Relaxed structures: C2/c Nb2O5(111) on C2/c SrGeO3(10-1)

2 cells of Nb2O5(111) on 1 of SrGeO3(10-1), with [01-1] along [010]; the film is strained by +0.9% and −4.3% in the plane and +0.9% along its normal. The learned potential PET-MAD placed the film on the substrate, for up to three pairs of terminations. DFT then relaxed up to 6 Å on each side of the interface, with the rest of the substrate held and the rest of the film rigid, and the same atoms of each slab alone.

The interface (24 Ge, 48 Nb, 192 O and 24 Sr atoms), relaxed in r2SCAN+rVV10:
288
Lattice="7.2284 0 0 0 13.4565 0 0 0 53.76" pbc="T T F"
O 2.701 3.587 6.954
O 0.887 10.297 6.955
Sr 1.647 1.735 8.099
Sr 1.971 8.466 8.102
Ge 3.21 4.61 8.194
Ge 0.399 11.334 8.193
O 4.993 4.684 8.481
O 5.847 11.419 8.49
O 2.81 6.244 8.595
O 0.81 12.968 8.583
O 6.716 2.321 8.721
O 4.133 9.049 8.716
Ge 6.03 3.668 9.516
Ge 4.813 10.395 9.519
Sr 5.494 0.265 9.644
Sr 5.349 6.991 9.64
O 2.51 3.733 9.662
O 1.106 10.461 9.66
O 2.961 1.074 10.262
O 0.655 7.802 10.261
O 6.78 4.888 10.47
O 4.06 11.611 10.473
O 5.05 2.774 10.75
O 5.793 9.5 10.751
Ge 3.271 2.663 10.869
Ge 0.344 9.392 10.868
Sr 1.723 5.704 11.134
Sr 1.89 12.432 11.133
O 4.278 6.532 11.707
O 6.565 13.261 11.706
O 0.683 10.186 12.348
O 2.931 3.456 12.35
Sr 5.456 4.34 12.853
Sr 5.387 11.068 12.853
Ge 6.877 0.681 13.148
Ge 3.966 7.41 13.148
O 1.442 0.591 13.3
O 2.172 7.319 13.3
O 0.438 5.17 13.49
O 3.176 11.898 13.49
O 6.527 2.285 13.641
O 4.316 9.014 13.641
Sr 1.807 3.048 14.452
Ge 1.121 6.412 14.452
O 4.713 6.412 14.452
Sr 1.807 9.776 14.452
Ge 2.493 13.14 14.452
O 6.129 13.14 14.452
O 4.316 3.811 15.264
O 6.527 10.539 15.264
O 3.176 0.926 15.415
O 0.438 7.654 15.415
O 2.172 5.506 15.605
O 1.442 12.234 15.605
Ge 3.966 5.415 15.757
Ge 6.877 12.143 15.757
Sr 5.387 1.756 16.052
Sr 5.456 8.484 16.052
O 0.677 2.599 16.59
O 2.937 9.327 16.59
O 4.291 6.315 17.188
O 6.552 13.043 17.188
Sr 1.841 0.43 17.726
Sr 1.773 7.158 17.726
Ge 0.352 3.499 18.021
Ge 3.263 10.227 18.021
O 5.786 3.408 18.173
O 5.057 10.136 18.173
O 4.052 1.26 18.363
O 6.79 7.988 18.363
O 0.702 5.103 18.514
O 2.913 11.831 18.514
O 1.099 2.502 19.326
Ge 4.736 2.502 19.326
Sr 5.421 5.866 19.326
O 2.515 9.23 19.326
Ge 6.107 9.23 19.326
Sr 5.421 12.594 19.326
O 2.913 6.628 20.137
O 0.702 13.357 20.137
O 4.052 3.744 20.288
O 6.79 10.472 20.288
O 5.786 1.595 20.479
O 5.057 8.323 20.479
Ge 0.352 1.504 20.63
Ge 3.263 8.233 20.63
Sr 1.841 4.574 20.925
Sr 1.773 11.302 20.925
O 4.231 12.208 21.356
O 6.497 5.409 21.482
O 0.7 2.391 22.055
O 2.919 9.111 22.068
Sr 5.333 3.268 22.615
Sr 5.54 9.931 22.584
Ge 3.886 13.036 22.813
Ge 6.909 6.266 22.916
O 1.456 6.133 23
O 2.15 12.745 23.048
O 4.152 1.173 23.404
O 3.138 4.014 23.38
O 6.584 7.882 23.418
O 0.489 10.646 23.58
O 4.728 12.005 24.008
Sr 1.688 1.948 24.19
Sr 1.83 8.605 24.221
Ge 2.413 5.281 24.287
O 6.253 5.312 24.26
Ge 1.186 11.99 24.387
O 6.513 2.671 24.807
O 4.276 9.393 24.87
O 3.082 6.645 25.042
O 0.436 13.383 24.973
Ge 4.116 11.017 25.354
O 1.385 4.402 25.473
Sr 5.53 0.617 25.589
Ge 6.794 4.171 25.608
O 2.378 11.313 25.633
Sr 5.223 7.269 25.654
O 5.372 4.832 26.541
O 5.206 11.734 26.498
O 6.895 7.771 27.348
O 0.039 3.74 27.429
O 0.108 10.619 27.367
O 6.912 1.058 27.485
O 2.372 2.278 27.804
O 2.281 8.937 27.794
O 1.837 6.08 28.058
O 1.899 12.834 28.105
Nb 1.804 4.116 28.225
Nb 1.844 10.855 28.188
Nb 5.686 11.049 28.31
Nb 5.554 4.358 28.432
O 4.458 7.288 28.447
O 3.801 10.957 28.396
O 4.455 0.573 28.506
O 3.738 4.415 28.544
Nb 2.687 7.507 28.944
Nb 2.704 0.803 28.994
Nb 6.424 7.635 29.036
Nb 6.417 0.879 29.139
O 6.416 5.702 29.332
O 5.758 9.47 29.429
O 6.355 12.386 29.357
O 5.731 2.743 29.466
O 1.288 3.91 29.898
O 1.34 10.629 29.884
O 0.867 1.313 30.021
O 0.856 8.029 29.972
O 3.243 2.188 30.575
O 3.253 8.881 30.551
O 2.75 6.327 30.702
O 2.767 13.062 30.72
O 5.504 0.751 31.228
O 5.519 7.475 31.198
O 4.889 4.605 31.433
Nb 4.851 2.677 31.524
Nb 1.361 9.346 31.533
Nb 4.846 9.383 31.51
O 4.875 11.315 31.466
Nb 1.363 2.623 31.58
O 6.848 2.909 31.928
O 6.851 9.627 31.899
O 0.323 5.732 32.029
O 0.324 12.463 32.027
Nb 2.299 5.956 32.402
Nb 5.804 5.984 32.391
Nb 2.3 12.661 32.41
Nb 5.799 12.692 32.399
O 2.296 4.031 32.46
O 2.286 10.743 32.453
O 1.624 1.163 32.772
O 1.624 7.892 32.772
O 4.41 2.306 33.213
O 4.41 9.034 33.213
O 3.925 6.453 33.344
O 3.925 13.181 33.344
O 6.318 0.605 33.943
O 6.318 7.333 33.943
O 5.824 4.756 34.079
O 5.824 11.484 34.079
O 1.388 5.897 34.516
O 1.388 12.625 34.516
Nb 0.732 1.093 34.845
O 0.755 3.014 34.797
Nb 0.732 7.821 34.845
O 0.755 9.742 34.797
Nb 4.441 1.11 34.884
Nb 4.441 7.838 34.884
O 2.701 1.321 35.276
O 3.377 4.191 35.344
O 2.701 8.049 35.276
O 3.377 10.919 35.344
Nb 1.64 4.401 35.742
Nb 1.64 11.129 35.742
O 5.324 2.498 35.827
Nb 5.346 4.419 35.785
O 5.324 9.226 35.827
Nb 5.346 11.147 35.785
O 4.689 6.346 36.109
O 4.689 13.075 36.109
O 0.247 0.761 36.55
O 0.247 7.489 36.55
O 6.991 4.907 36.681
O 6.991 11.636 36.681
O 2.155 5.788 37.279
O 2.155 12.516 37.279
O 1.661 3.21 37.416
O 1.661 9.939 37.416
O 4.454 4.351 37.853
O 4.454 11.08 37.853
O 3.821 1.469 38.134
O 3.821 8.197 38.134
Nb 0.278 6.293 38.22
Nb 3.797 6.276 38.182
Nb 0.278 13.021 38.22
Nb 3.797 13.004 38.182
O 5.767 6.504 38.613
O 5.767 13.232 38.613
O 6.443 2.646 38.681
O 6.443 9.374 38.681
Nb 1.183 2.874 39.122
Nb 4.706 2.856 39.079
Nb 1.183 9.602 39.122
Nb 4.706 9.584 39.079
O 1.162 0.953 39.164
O 1.162 7.681 39.164
O 0.527 4.801 39.446
O 0.527 11.53 39.446
O 3.313 5.944 39.886
O 3.313 12.672 39.886
O 2.828 3.362 40.018
O 2.828 10.09 40.018
O 5.221 4.243 40.616
O 5.221 10.971 40.616
O 4.727 1.665 40.752
O 4.727 8.393 40.752
O 0.291 2.806 41.19
O 0.291 9.534 41.19
O 6.87 6.684 41.543
O 6.87 13.412 41.543
Nb 3.34 4.732 41.564
Nb 6.847 4.772 41.553
Nb 3.34 11.461 41.564
Nb 6.847 11.5 41.553
O 1.589 4.96 41.951
O 1.589 11.688 41.951
O 2.246 1.052 42.124
O 2.246 7.78 42.124
Nb 4.253 1.325 42.435
Nb 0.508 1.393 42.447
Nb 0.508 8.122 42.447
Nb 4.253 8.053 42.435
O 4.246 6.118 42.505
O 4.246 12.847 42.505
O 3.598 3.231 42.744
O 3.598 9.959 42.744
O 6.393 4.385 43.248
O 6.393 11.113 43.248
O 5.859 1.79 43.396
O 5.859 8.519 43.396
O 1.033 2.682 44.015
O 1.033 9.411 44.015
O 0.418 0.063 44.232
O 0.418 6.791 44.232
O 3.363 1.232 44.529
O 3.363 7.961 44.529
O 2.792 5.124 44.763
O 2.792 11.852 44.763
Nb 2.724 3.163 44.949
Nb 2.724 9.891 44.949
Nb 6.441 3.223 44.99
Nb 6.441 9.951 44.99
O 4.674 3.402 45.317
O 4.674 10.13 45.317
Nb 3.305 6.565 45.742
Nb 3.305 13.293 45.742
Nb 7.169 6.633 45.92
Nb 7.169 13.361 45.92
O 7.094 4.66 45.979
O 7.094 11.388 45.979
O 6.739 1.751 46.181
O 6.739 8.479 46.181
O 5.05 6.403 46.311
O 5.05 13.131 46.311
O 2.293 2.879 46.583
O 2.293 9.607 46.583
O 1.7 6.687 46.786
O 1.7 13.415 46.786

The strained slab of C2/c Nb2O5(111) alone (48 Nb and 120 O atoms), relaxed in r2SCAN+rVV10:
168
Lattice="7.2284 0 0 0 13.4565 0 0 0 33.6" pbc="T T F"
O 0.227 3.979 6.999
O 0.227 10.708 7
O 6.846 1.089 7.217
O 6.846 7.816 7.217
O 4.1 4.28 7.509
O 4.099 11.008 7.51
O 2.401 2.191 7.621
O 2.401 8.919 7.621
O 2.021 6.019 7.828
O 2.02 12.747 7.828
Nb 1.98 4.038 7.867
Nb 1.98 10.767 7.867
Nb 5.853 4.095 8.044
Nb 5.853 10.824 8.044
O 4.477 0.535 8.469
O 4.477 7.264 8.469
Nb 2.708 0.717 8.802
Nb 6.423 0.769 8.846
Nb 2.708 7.446 8.801
Nb 6.423 7.497 8.846
O 6.365 5.539 9.032
O 6.366 12.268 9.032
O 5.776 2.708 9.274
O 5.776 9.436 9.274
O 1.49 3.88 9.558
O 1.49 10.608 9.558
O 0.883 1.269 9.781
O 0.884 7.997 9.781
O 3.288 2.149 10.39
O 3.288 8.877 10.39
O 2.752 6.286 10.539
O 2.752 13.014 10.539
O 5.547 0.715 11.05
O 5.547 7.443 11.05
Nb 1.402 2.553 11.332
Nb 4.887 2.628 11.343
O 4.889 4.563 11.272
Nb 1.402 9.281 11.332
Nb 4.887 9.356 11.343
O 4.889 11.291 11.272
O 6.895 2.903 11.667
O 6.895 9.631 11.667
O 0.334 5.701 11.838
O 0.334 12.43 11.838
O 2.289 3.985 12.243
Nb 2.303 5.895 12.238
Nb 5.809 5.94 12.214
O 2.289 10.713 12.243
Nb 2.303 12.623 12.238
Nb 5.809 12.668 12.214
O 1.631 1.142 12.592
O 1.631 7.87 12.592
O 4.417 2.284 13.033
O 4.417 9.012 13.033
O 3.932 6.431 13.165
O 3.932 13.159 13.165
O 6.325 0.583 13.763
O 6.325 7.311 13.763
O 5.831 4.734 13.899
O 5.831 11.462 13.899
O 1.395 5.875 14.336
O 1.395 12.603 14.336
O 0.762 2.993 14.617
O 0.762 9.721 14.617
Nb 0.739 1.071 14.666
Nb 4.448 1.088 14.704
Nb 0.739 7.8 14.666
Nb 4.448 7.816 14.704
O 2.708 1.299 15.096
O 2.708 8.028 15.096
O 3.384 4.169 15.164
O 3.384 10.897 15.164
O 5.332 2.477 15.647
Nb 1.647 4.38 15.562
Nb 5.353 4.397 15.605
O 5.332 9.205 15.647
Nb 1.647 11.108 15.562
Nb 5.353 11.125 15.605
O 4.697 6.325 15.929
O 4.697 13.053 15.929
O 0.254 0.739 16.37
O 0.254 7.467 16.37
O 6.998 4.886 16.502
O 6.998 11.614 16.502
O 2.162 5.766 17.099
O 2.162 12.494 17.099
O 1.669 3.189 17.236
O 1.669 9.917 17.236
O 4.461 4.33 17.673
O 4.461 11.058 17.673
O 3.828 1.447 17.954
Nb 0.285 6.271 18.041
Nb 3.804 6.254 18.002
O 3.828 8.176 17.954
Nb 0.285 12.999 18.041
Nb 3.804 12.983 18.002
O 5.774 6.482 18.433
O 5.774 13.211 18.433
O 6.45 2.624 18.501
O 6.45 9.352 18.501
Nb 4.713 2.834 18.899
Nb 1.19 2.852 18.942
Nb 1.19 9.58 18.942
Nb 4.713 9.562 18.899
O 1.169 0.931 18.984
O 1.169 7.66 18.984
O 0.534 4.779 19.266
O 0.534 11.508 19.266
O 3.32 5.922 19.706
O 3.32 12.65 19.706
O 2.835 3.34 19.838
O 2.835 10.069 19.838
O 5.228 4.221 20.436
O 5.228 10.949 20.436
O 4.734 1.643 20.572
O 4.734 8.372 20.572
O 0.298 2.784 21.01
O 0.298 9.513 21.01
Nb 3.347 4.711 21.384
Nb 6.854 4.75 21.373
O 6.877 6.662 21.363
Nb 3.347 11.439 21.384
Nb 6.854 11.479 21.373
O 6.877 13.391 21.363
O 1.596 4.938 21.771
O 1.596 11.667 21.771
O 2.253 1.03 21.944
O 2.253 7.758 21.944
Nb 4.26 1.303 22.255
Nb 0.515 1.372 22.267
O 4.253 6.097 22.325
Nb 4.26 8.032 22.255
Nb 0.515 8.1 22.267
O 4.253 12.825 22.325
O 3.605 3.209 22.564
O 3.605 9.938 22.564
O 6.4 4.364 23.069
O 6.4 11.092 23.069
O 5.866 1.769 23.216
O 5.866 8.497 23.216
O 1.04 2.661 23.835
O 1.04 9.389 23.835
O 0.425 0.041 24.052
O 0.425 6.769 24.052
O 3.37 1.211 24.349
O 3.37 7.939 24.349
O 2.799 5.102 24.583
O 2.799 11.83 24.583
Nb 2.731 3.141 24.769
Nb 6.448 3.201 24.81
Nb 2.731 9.869 24.769
Nb 6.448 9.929 24.81
O 4.681 3.38 25.137
O 4.681 10.108 25.137
Nb 3.312 6.543 25.563
Nb 3.312 13.271 25.563
Nb 7.176 6.611 25.74
Nb 7.176 13.34 25.74
O 7.101 4.638 25.799
O 7.101 11.367 25.799
O 6.746 1.729 26.001
O 6.746 8.457 26.001
O 5.057 6.381 26.131
O 5.057 13.11 26.131
O 2.3 2.857 26.403
O 2.3 9.586 26.403
O 1.707 6.665 26.607
O 1.707 13.394 26.607
